Relaxed structures from a DFT study of interstitial H in amorphous In-Ga-Zn oxide (In:Ga:Zn = 2:1:3)

They can include metastable forms and reference structures, such as a clean host or a free molecule. Learned potentials proposed many of the starting structures, and made any amorphous part.

A periodic cell (Ga12In24O90Zn36), relaxed in r2SCAN:
162
Lattice="12.5601 0 0 0 12.5601 0 0 0 12.5601" pbc="T T T"
O 3.139 0.577 0.06
O 12.542 1.366 0.223
O 0.925 11.037 0.311
O 5.566 2.259 0.391
In 8.588 2.655 0.356
Zn 2.891 8.287 0.356
In 9.193 9.73 0.4
O 8.817 4.891 0.52
Zn 10.73 5.103 0.451
Ga 6.048 0.505 0.634
In 3.485 2.557 1.027
O 10.252 11.641 1.048
O 7.784 0.749 1.05
Zn 12.301 7.848 1.053
O 7.091 9.929 1.125
O 10.247 1.75 1.347
In 3.059 11.278 1.288
O 1.396 3.284 1.408
O 6.706 6.532 1.364
O 3.69 4.916 1.458
O 11.91 6.01 1.582
In 1.601 5.426 1.742
O 1.671 7.576 1.691
Zn 12.153 11.19 1.78
O 5.222 11.917 1.81
Ga 9.158 0.24 2.164
Ga 7.763 5.187 2.23
Zn 7.402 8.169 2.197
In 12.422 2.087 2.268
Zn 5.002 5.969 2.338
O 9.294 8.769 2.251
O 7.946 3.307 2.373
O 12.232 9.312 2.409
O 3.401 9.612 2.674
Ga 6.442 10.829 2.778
O 2.573 12.541 2.828
O 12.224 0.128 2.967
O 4.386 2.328 2.956
O 9.007 6.09 3.2
Zn 6.17 3.067 3.327
Zn 10.948 5.672 3.257
O 8.081 11.566 3.268
Zn 4.303 0.415 3.449
O 11.398 3.703 3.379
Ga 10.711 8.871 3.403
In 1.568 9.027 3.448
O 6.272 5.014 3.598
Zn 9.505 3.065 3.68
O 6.48 9.186 3.698
O 9.419 1.074 3.855
O 1.766 4.885 3.85
O 4.244 6.894 3.932
Zn 2.987 3.264 4.001
O 1.3 2.146 4.08
Zn 4.547 8.861 4.065
O 11.12 7.32 4.295
Zn 10.837 12.365 4.291
O 10.566 10.402 4.448
O 5.612 12.006 4.421
In 1.313 0.023 4.532
Zn 8.675 10.215 4.693
O 0.999 10.546 4.681
Zn 2.567 6.3 4.814
In 7.502 0.349 4.978
O 7.032 2.408 4.959
In 0.296 3.702 5.059
In 8.642 6.395 5.204
O 9.338 4.281 5.315
O 1.669 7.91 5.281
In 5.229 5.663 5.406
O 4.2 3.738 5.498
O 8.732 8.511 5.678
Zn 12.373 7.442 5.757
Zn 12.111 10.463 5.946
O 11.947 12.429 5.852
O 2.863 0.192 5.995
O 4.642 9.302 6.011
O 7.575 11.061 6.117
O 12.393 5.541 6.197
O 6.776 6.778 6.162
Zn 4.728 11.918 6.184
Zn 8.454 2.828 6.281
In 6.71 8.967 6.319
Zn 5.815 2.995 6.401
O 11.588 2.747 6.475
O 8.819 0.944 6.602
Zn 3.265 2.109 6.602
O 3.473 6.295 6.74
Zn 10.739 1.03 6.782
O 5.311 1.256 6.829
O 1.63 3.446 6.784
O 11.65 8.844 6.926
In 10.657 4.536 7.094
O 9.434 6.277 7.234
In 3.025 8.44 7.157
Zn 9.843 8.244 7.293
O 5.996 4.547 7.607
In 1.377 5.329 7.711
O 1.808 10.054 7.704
Zn 8.307 11.853 7.725
O 8.794 3.607 8.058
In 2.429 12.034 8.094
Zn 4.296 5.081 8.194
O 4.653 11.633 8.187
In 0.476 2.274 8.262
O 7.135 9.448 8.324
O 0.433 0.128 8.376
O 2.719 1.608 8.371
In 7.799 5.488 8.404
Zn 0.353 9.001 8.428
O 1.355 7.274 8.525
O 10.101 11.42 8.455
Zn 5.684 0.782 8.629
O 10.807 1.572 8.816
O 12.062 4.378 8.762
Zn 5.402 10.073 8.951
O 3.928 8.724 9.106
O 7.562 0.426 9.161
O 2.789 4.792 9.248
O 9.467 8.447 9.228
Ga 11.448 12.454 9.272
In 8.891 2.087 9.538
O 6.785 6.808 9.721
Ga 10.1 10.11 9.707
Zn 3.05 2.802 9.834
O 11.911 9.801 9.845
Ga 7.658 8.551 9.961
O 4.961 1.894 10.09
O 9.231 5.493 10.134
Ga 11.032 4.973 10.191
O 1.045 2.123 10.341
Zn 4.973 7.547 10.311
O 2.668 11.741 10.273
Zn 2.975 9.805 10.485
In 1.47 6.786 10.592
O 11.839 6.57 10.654
O 6.064 9.202 10.706
Zn 10.275 7.561 10.921
Zn 4.224 0.228 10.958
O 7.677 3.027 11.032
O 8.855 10.526 11.012
Zn 7.901 12.226 10.962
O 11.773 12.053 11.061
Ga 5.828 3.045 11.26
O 1.465 8.786 11.328
O 9.382 1.021 11.36
In 1.272 0.276 11.499
O 5.711 4.867 11.463
O 3.555 7.028 11.491
Ga 0.012 9.954 11.581
O 6.003 12.085 11.611
O 3.167 3.356 11.69
O 11.249 3.859 11.662
In 7.57 5.903 11.664
O 8.495 7.875 11.693
In 0.787 3.422 11.9
Zn 3.794 5.185 12.022
O 1.378 5.421 12.138
Zn 5.758 10.139 12.325
Ga 10.855 0.582 12.408
O 11.193 8.925 12.361
O 3.81 9.937 12.385
